Relaxed structures from a DFT study of these cases:
- MoOCl4 adsorbed on a full inhibitor layer of butanethiol (bound by BuSH → C4H9S* + ½ H2; 5.6 per nm²) on bare TiN(100)
- the reaction [C4H9S]* + MoOCl4 → Cl* + [C4H9S]MoOCl3 at a full inhibitor layer of butanethiol (bound by BuSH → C4H9S* + ½ H2; 5.6 per nm²) on bare TiN(100)
- the reaction MoOCl4 → MoOCl3* + Cl* at a full inhibitor layer of butanethiol (bound by BuSH → C4H9S* + ½ H2; 5.6 per nm²) on bare TiN(100)
- MoOCl4 adsorbed on a full inhibitor layer of butanethiol (bound by BuSH → C4H9S* + ½ H2; 5.6 per nm²), less one molecule per cell, on bare TiN(100)
- the reaction MoOCl4 → MoOCl3* + Cl* at a full inhibitor layer of butanethiol (bound by BuSH → C4H9S* + ½ H2; 5.6 per nm²), less one molecule per cell, on bare TiN(100)
- the reaction [C4H9S]* + MoOCl4 → Cl* + [C4H9S]MoOCl3* at a full inhibitor layer of butanethiol (bound by BuSH → C4H9S* + ½ H2; 5.6 per nm²), less one molecule per cell, on bare TiN(100)

They can include metastable forms and reference structures, such as a clean host or a free molecule. Learned potentials proposed many of the starting structures, and made any amorphous part.

A slab (C36Cl4H81MoN80OS9Ti80, net moment 1 μB), relaxed in r2SCAN+rVV10 with the first 80 atoms held:
292
Lattice="13.3585 0 0 0 13.3585 0 0 0 30" pbc="T T F"
N 0 0 6
N 6.679 0 6
Ti 4.676 0.668 6
Ti 11.355 0.668 6
N 2.672 1.336 6
N 9.351 1.336 6
Ti 0.668 2.004 6
Ti 7.347 2.004 6
N 5.343 2.672 6
N 12.023 2.672 6
Ti 3.34 3.34 6
Ti 10.019 3.34 6
N 1.336 4.008 6
N 8.015 4.008 6
Ti 6.011 4.676 6
Ti 12.691 4.676 6
N 4.008 5.343 6
N 10.687 5.343 6
Ti 2.004 6.011 6
Ti 8.683 6.011 6
N 0 6.679 6
N 6.679 6.679 6
Ti 4.676 7.347 6
Ti 11.355 7.347 6
N 2.672 8.015 6
N 9.351 8.015 6
Ti 0.668 8.683 6
Ti 7.347 8.683 6
N 5.343 9.351 6
N 12.023 9.351 6
Ti 3.34 10.019 6
Ti 10.019 10.019 6
N 1.336 10.687 6
N 8.015 10.687 6
Ti 6.011 11.355 6
Ti 12.691 11.355 6
N 4.008 12.023 6
N 10.687 12.023 6
Ti 2.004 12.691 6
Ti 8.683 12.691 6
Ti 0 0 8.112
Ti 6.679 0 8.112
N 4.676 0.668 8.112
N 11.355 0.668 8.112
Ti 2.672 1.336 8.112
Ti 9.351 1.336 8.112
N 0.668 2.004 8.112
N 7.347 2.004 8.112
Ti 5.343 2.672 8.112
Ti 12.023 2.672 8.112
N 3.34 3.34 8.112
N 10.019 3.34 8.112
Ti 1.336 4.008 8.112
Ti 8.015 4.008 8.112
N 6.011 4.676 8.112
N 12.691 4.676 8.112
Ti 4.008 5.343 8.112
Ti 10.687 5.343 8.112
N 2.004 6.011 8.112
N 8.683 6.011 8.112
Ti 0 6.679 8.112
Ti 6.679 6.679 8.112
N 4.676 7.347 8.112
N 11.355 7.347 8.112
Ti 2.672 8.015 8.112
Ti 9.351 8.015 8.112
N 0.668 8.683 8.112
N 7.347 8.683 8.112
Ti 5.343 9.351 8.112
Ti 12.023 9.351 8.112
N 3.34 10.019 8.112
N 10.019 10.019 8.112
Ti 1.336 10.687 8.112
Ti 8.015 10.687 8.112
N 6.011 11.355 8.112
N 12.691 11.355 8.112
Ti 4.008 12.023 8.112
Ti 10.687 12.023 8.112
N 2.004 12.691 8.112
N 8.683 12.691 8.112
Ti 4.694 0.656 10.23
Ti 11.345 0.663 10.236
N 2.678 1.334 10.231
Ti 0.652 2.001 10.181
Ti 7.373 2.01 10.24
Ti 10.015 3.334 10.233
Ti 3.344 3.36 10.238
Ti 5.997 4.654 10.233
Ti 12.678 4.688 10.241
Ti 1.979 6 10.236
Ti 8.692 6.011 10.228
N 6.672 6.678 10.242
Ti 4.662 7.353 10.219
Ti 11.335 7.354 10.229
Ti 0.677 8.693 10.227
Ti 7.341 8.699 10.224
Ti 3.334 10.009 10.222
Ti 10.03 10.033 10.229
Ti 12.663 11.348 10.231
Ti 6.034 11.365 10.222
Ti 2.01 12.66 10.195
N 6.696 0.009 10.277
N 9.362 1.337 10.278
N 5.346 2.662 10.275
N 12.023 2.673 10.28
N 1.327 4.004 10.267
N 8.011 4.015 10.255
N 10.681 5.342 10.253
N 3.996 5.35 10.271
N 13.342 6.689 10.275
N 2.666 8.003 10.265
N 9.34 8.023 10.262
N 12.025 9.343 10.277
N 5.338 9.361 10.259
N 1.329 10.683 10.261
N 8.028 10.691 10.28
N 4.021 12.01 10.269
N 10.687 12.031 10.258
Ti 8.709 12.696 10.262
N -0.001 13.34 10.27
N 0.691 1.941 12.144
Ti 2.674 1.34 12.223
Ti 6.672 6.69 12.24
N 4.719 7.387 12.249
N 0.724 8.712 12.249
N 10.065 10.033 12.241
N 6.081 11.396 12.246
N 2.052 12.707 12.194
N 4.6 0.615 12.263
N 11.395 0.686 12.316
N 7.413 2.038 12.253
N 10.036 3.358 12.277
N 5.969 4.673 12.345
N 12.676 4.707 12.326
Ti 10.657 5.327 12.335
N 1.906 5.973 12.283
N 8.673 6.037 12.339
N 11.276 7.334 12.283
N 7.266 8.666 12.265
N 3.284 9.982 12.292
N 12.672 11.333 12.302
Ti 0.021 13.309 12.341
Ti 6.688 0.023 12.385
Ti 5.334 2.642 12.381
Ti 12.099 2.666 12.375
N 3.342 3.334 12.407
Ti 1.307 4 12.378
Ti 7.961 4.041 12.352
Ti 3.985 5.341 12.372
Ti 13.323 6.707 12.377
Ti 2.686 7.989 12.369
Ti 9.336 8.013 12.378
Ti 12.036 9.348 12.406
Ti 5.337 9.38 12.38
Ti 8.037 10.645 12.386
Ti 1.353 10.699 12.418
Ti 4.017 11.986 12.375
N 8.691 12.696 12.41
Ti 9.399 1.4 12.477
Ti 10.682 12.036 12.543
S 6.135 1.428 14.447
S 0.547 2.667 14.468
S 3.536 6.734 14.476
S 12.981 8.232 14.53
S 8.907 9.235 14.502
S 5.084 10.694 14.524
S 1.384 12.02 14.541
Cl 9.616 1.774 14.791
S 11.003 12.003 14.837
S 7.565 4.72 14.898
Cl 10.874 4.921 14.865
H 5.189 4.53 14.979
H 1.318 5.975 15.049
H 4.169 0.137 15.118
H 6.712 8.396 15.097
H 3.04 9.721 15.356
H 8.783 12.769 15.432
C 4.766 0.947 15.548
H 10.844 7.595 15.458
C 2.267 6.054 15.591
C 7.682 8.457 15.605
H 4.118 1.825 15.657
C 5.967 4.423 15.741
H 8.023 7.439 15.805
C 4.034 9.892 15.78
H 13.06 10.861 15.783
H 2.581 5.042 15.857
C 11.841 7.75 15.871
C 9.559 12.193 15.938
H 4.473 8.908 15.966
C 0.663 11.296 16.041
H 5.985 3.39 16.081
H 9.188 11.181 16.098
C 0.253 3.213 16.169
H 0.125 4.295 16.227
H 12.196 6.788 16.245
H 12.651 2.767 16.419
H 1.322 10.482 16.352
H 5.384 6.34 16.525
H 1.672 7.887 16.521
Mo 9.266 4.438 16.617
H 11.33 9.69 16.64
H 7.128 10.234 16.681
C 2.124 6.937 16.825
H 5.777 12.904 16.824
H 13.182 13.117 16.807
C 5.386 0.565 16.888
H 1.568 1.675 16.903
C 5.75 5.381 16.904
C 7.585 9.261 16.897
H 3.427 11.638 16.863
H 2.24 3.286 17.024
C 11.799 8.767 17.001
H 10.327 0.482 17.101
H 6.253 1.208 17.057
C 1.313 2.712 17.143
C 3.971 10.709 17.062
C 0.505 12.328 17.147
H 3.122 7.175 17.208
H 12.819 9.027 17.299
H 8.598 9.469 17.258
C 9.959 12.822 17.261
H 6.7 5.584 17.398
O 9.09 5.915 17.351
H 4.985 11.002 17.352
H 1.468 12.811 17.354
H 3.794 4.703 17.532
H 0.31 6.034 17.578
H 5.8 8.339 17.67
H 10.786 12.25 17.692
H 7.984 0.085 17.822
Cl 7.871 3.018 17.796
Cl 10.954 3.516 17.934
C 1.308 6.298 17.943
H 10.025 7.943 17.886
H 2.323 9.627 17.936
H 3.596 0.059 17.994
C 4.797 4.816 17.953
C 6.82 8.551 18.005
C 4.455 0.731 18.077
H 4.047 1.745 18.056
H 5.134 3.811 18.225
H 1.783 5.355 18.231
H 7.287 7.581 18.196
C 11.033 8.219 18.202
C 3.325 9.957 18.222
H 12.378 11.192 18.182
C 8.794 12.844 18.245
H 3.894 9.042 18.416
C 13.32 11.687 18.419
H 8.4 11.827 18.366
H 11.502 7.284 18.532
C 0.815 2.802 18.586
H 13.344 2.1 18.709
H 0.639 10.891 18.746
H 0.384 3.791 18.761
H 0.677 8.129 18.932
H 4.447 6.708 18.967
H 10.454 10.123 19.077
H 6.358 10.355 19.122
C 4.747 5.684 19.203
C 1.178 7.188 19.173
H 12.383 0.089 19.263
C 6.79 9.365 19.29
H 2.708 11.717 19.339
C 5.187 0.502 19.392
C 10.95 9.192 19.37
H 5.656 12.873 19.414
H 9.59 1.063 19.493
H 5.983 1.241 19.52
H 2.281 1.508 19.529
H 2.728 3.21 19.533
C 3.247 10.78 19.5
C 9.198 0.049 19.6
C 1.885 2.519 19.629
H 2.158 7.432 19.588
C 13.102 12.677 19.551
H 5.732 5.731 19.675
H 7.801 9.513 19.679
H 11.941 9.452 19.749
H 0.676 13.178 19.826
H 4.041 5.292 19.938
H 4.242 11.033 19.869
H 0.596 6.694 19.953
H 6.202 8.869 20.066
H 9.975 12.793 20.064
H 4.516 0.574 20.25
H 10.381 8.761 20.197
H 8.349 0.088 20.286
H 2.729 10.232 20.29
H 12.716 12.181 20.444
H 1.483 2.621 20.639

A slab (C32ClH72N80S8Ti80), relaxed in r2SCAN+rVV10 with the first 80 atoms held:
273
Lattice="13.3585 0 0 0 13.3585 0 0 0 30" pbc="T T F"
N 0 0 6
N 6.679 0 6
Ti 4.676 0.668 6
Ti 11.355 0.668 6
N 2.672 1.336 6
N 9.351 1.336 6
Ti 0.668 2.004 6
Ti 7.347 2.004 6
N 5.343 2.672 6
N 12.023 2.672 6
Ti 3.34 3.34 6
Ti 10.019 3.34 6
N 1.336 4.008 6
N 8.015 4.008 6
Ti 6.011 4.676 6
Ti 12.691 4.676 6
N 4.008 5.343 6
N 10.687 5.343 6
Ti 2.004 6.011 6
Ti 8.683 6.011 6
N 0 6.679 6
N 6.679 6.679 6
Ti 4.676 7.347 6
Ti 11.355 7.347 6
N 2.672 8.015 6
N 9.351 8.015 6
Ti 0.668 8.683 6
Ti 7.347 8.683 6
N 5.343 9.351 6
N 12.023 9.351 6
Ti 3.34 10.019 6
Ti 10.019 10.019 6
N 1.336 10.687 6
N 8.015 10.687 6
Ti 6.011 11.355 6
Ti 12.691 11.355 6
N 4.008 12.023 6
N 10.687 12.023 6
Ti 2.004 12.691 6
Ti 8.683 12.691 6
Ti 0 0 8.112
Ti 6.679 0 8.112
N 4.676 0.668 8.112
N 11.355 0.668 8.112
Ti 2.672 1.336 8.112
Ti 9.351 1.336 8.112
N 0.668 2.004 8.112
N 7.347 2.004 8.112
Ti 5.343 2.672 8.112
Ti 12.023 2.672 8.112
N 3.34 3.34 8.112
N 10.019 3.34 8.112
Ti 1.336 4.008 8.112
Ti 8.015 4.008 8.112
N 6.011 4.676 8.112
N 12.691 4.676 8.112
Ti 4.008 5.343 8.112
Ti 10.687 5.343 8.112
N 2.004 6.011 8.112
N 8.683 6.011 8.112
Ti 0 6.679 8.112
Ti 6.679 6.679 8.112
N 4.676 7.347 8.112
N 11.355 7.347 8.112
Ti 2.672 8.015 8.112
Ti 9.351 8.015 8.112
N 0.668 8.683 8.112
N 7.347 8.683 8.112
Ti 5.343 9.351 8.112
Ti 12.023 9.351 8.112
N 3.34 10.019 8.112
N 10.019 10.019 8.112
Ti 1.336 10.687 8.112
Ti 8.015 10.687 8.112
N 6.011 11.355 8.112
N 12.691 11.355 8.112
Ti 4.008 12.023 8.112
Ti 10.687 12.023 8.112
N 2.004 12.691 8.112
N 8.683 12.691 8.112
Ti 4.697 0.666 10.213
Ti 11.378 0.668 10.223
N 2.682 1.339 10.233
Ti 0.655 2.003 10.205
Ti 7.365 2.007 10.229
Ti 10.05 3.327 10.232
Ti 5.988 4.659 10.236
Ti 12.666 4.694 10.248
Ti 1.981 5.998 10.249
Ti 8.698 6.023 10.209
N 6.671 6.679 10.238
Ti 4.65 7.349 10.215
Ti 11.331 7.341 10.236
Ti 0.673 8.685 10.228
Ti 7.331 8.704 10.215
Ti 3.326 10.006 10.23
Ti 10.031 10.024 10.229
Ti 12.678 11.348 10.233
Ti 6.021 11.364 10.219
Ti 2.017 12.669 10.204
Ti 8.677 12.686 10.242
N 6.687 0.01 10.271
N 9.366 1.327 10.273
N 5.349 2.67 10.271
N 12.035 2.677 10.269
Ti 3.351 3.364 10.256
N 1.324 4.005 10.282
N 8.022 4.012 10.255
N 3.994 5.349 10.281
N 10.676 5.341 10.274
N 13.342 6.687 10.279
N 2.662 8.001 10.272
N 9.337 8.029 10.26
N 12.023 9.343 10.274
N 5.33 9.36 10.26
N 1.329 10.687 10.264
N 8.022 10.686 10.269
N 4.018 12.011 10.257
N 10.686 12.032 10.271
N 0.014 13.343 10.266
Ti 2.707 1.338 12.217
N 0.723 1.944 12.213
Ti 6.66 6.686 12.217
N 4.712 7.385 12.247
N 0.722 8.713 12.247
N 6.071 11.388 12.246
N 2.083 12.704 12.224
N 4.631 0.625 12.254
N 11.448 0.688 12.258
N 7.432 2.025 12.286
N 10.045 3.293 12.313
Ti 8.038 4.016 12.266
N 12.646 4.73 12.335
N 1.915 5.98 12.311
N 8.631 6.052 12.272
N 11.264 7.33 12.296
N 7.264 8.668 12.257
N 3.274 9.985 12.296
N 10.073 10.058 12.276
N 12.632 11.328 12.3
N 8.621 12.662 12.288
Ti 6.666 0.05 12.362
Ti 9.39 1.317 12.382
Ti 5.377 2.687 12.387
Ti 12.069 2.667 12.405
N 3.342 3.337 12.434
Ti 1.291 3.998 12.366
N 6.015 4.68 12.395
Ti 3.988 5.336 12.402
Ti 10.641 5.335 12.436
Ti 13.315 6.709 12.391
Ti 2.688 7.974 12.375
Ti 9.328 8.036 12.367
Ti 12.031 9.342 12.379
Ti 5.32 9.39 12.368
Ti 1.337 10.706 12.374
Ti 8.023 10.66 12.364
Ti 4.031 11.988 12.358
Ti 10.685 12.057 12.384
Ti 0.041 13.323 12.384
S 10.232 0.107 14.521
S 3.648 6.686 14.54
S 12.996 8.162 14.525
S 8.885 9.283 14.517
S 4.955 10.812 14.516
S 0.982 12.148 14.489
S 6.005 1.612 14.55
S 0.046 2.756 14.552
Cl 9.855 5.043 14.708
H 3.657 2.004 14.879
H 6.738 8.234 14.874
H 4.048 0.278 15.05
H 8.016 12.616 14.991
H 1.484 5.831 15.192
H 10.828 7.414 15.239
H 2.792 9.968 15.184
H 12.149 11.394 15.159
C 4.372 1.292 15.31
C 7.645 8.36 15.481
C 8.932 12.756 15.577
C 2.439 5.981 15.71
H 8.066 7.367 15.668
C 11.784 7.561 15.74
C 3.744 10.144 15.697
C 13.099 11.563 15.678
H 12.475 4.618 15.773
H 11.472 3.186 15.863
C 12.503 3.538 15.929
H 9.272 11.76 15.875
H 2.81 4.998 16.019
H 4.123 9.173 16.022
H 0.084 10.594 16.047
H 12.121 6.578 16.078
H 12.552 0.146 16.398
H 8.247 1.226 16.478
H 3.123 12.021 16.537
H 1.861 7.859 16.564
H 11.191 9.443 16.578
H 6.782 9.999 16.564
C 8.65 0.258 16.797
C 4.39 1.489 16.819
C 7.301 9.06 16.787
C 12.931 12.564 16.81
H 2.446 2.382 16.868
C 2.267 6.903 16.91
C 11.623 8.498 16.923
C 3.554 11.076 16.885
H 2.427 0.661 17.123
H 4.931 2.412 17.056
H 5.546 7.872 17.156
H 6.752 12.69 17.174
H 0.555 12.784 17.243
H 9.586 0.462 17.329
H 4.942 0.671 17.293
C 13.085 3.2 17.291
H 3.252 7.115 17.342
H 8.227 9.331 17.308
H 4.532 11.317 17.319
C 2.977 1.573 17.379
H 13.212 2.116 17.385
H 0.724 3.637 17.391
H 12.603 8.733 17.353
H 9.772 7.598 17.54
H 1.675 10.245 17.52
H 11.015 11.85 17.478
H 0.38 6.1 17.553
C 6.446 8.186 17.698
C 7.666 12.922 17.733
H 6.993 7.265 17.93
C 12.003 12.059 17.906
C 1.362 6.318 17.987
C 10.728 7.882 17.994
C 2.658 10.46 17.955
H 8.084 11.956 18.042
H 11.203 3.225 18.329
H 11.992 4.781 18.257
H 1.77 5.356 18.316
H 11.181 6.948 18.346
H 3.073 9.492 18.255
H 12.377 11.101 18.286
C 12.181 3.713 18.409
H 11.501 0.656 18.7
H 6.907 1.362 18.676
H 5.512 9.82 18.776
H 10.029 9.751 18.849
C 2.956 1.801 18.883
H 0.79 8.205 18.896
H 2.065 12.316 18.913
C 7.335 0.398 18.962
C 6.064 8.901 18.987
H 3.436 2.749 19.14
C 11.873 13.049 19.054
C 1.2 7.236 19.191
C 10.492 8.816 19.173
C 2.499 11.349 19.18
H 1.935 1.83 19.269
H 3.492 1.006 19.408
H 12.845 13.225 19.524
H 8.233 0.597 19.552
H 5.439 8.275 19.628
H 6.955 9.179 19.556
H 3.467 11.544 19.65
H 6.615 13.251 19.609
H 2.163 7.423 19.674
H 11.435 9.072 19.664
C 12.766 3.487 19.797
H 11.189 12.689 19.825
H 0.375 3.985 19.9
H 0.53 6.802 19.936
H 9.841 8.36 19.921
H 1.852 10.887 19.928
H 12.921 2.423 19.988
H 12.106 3.872 20.577
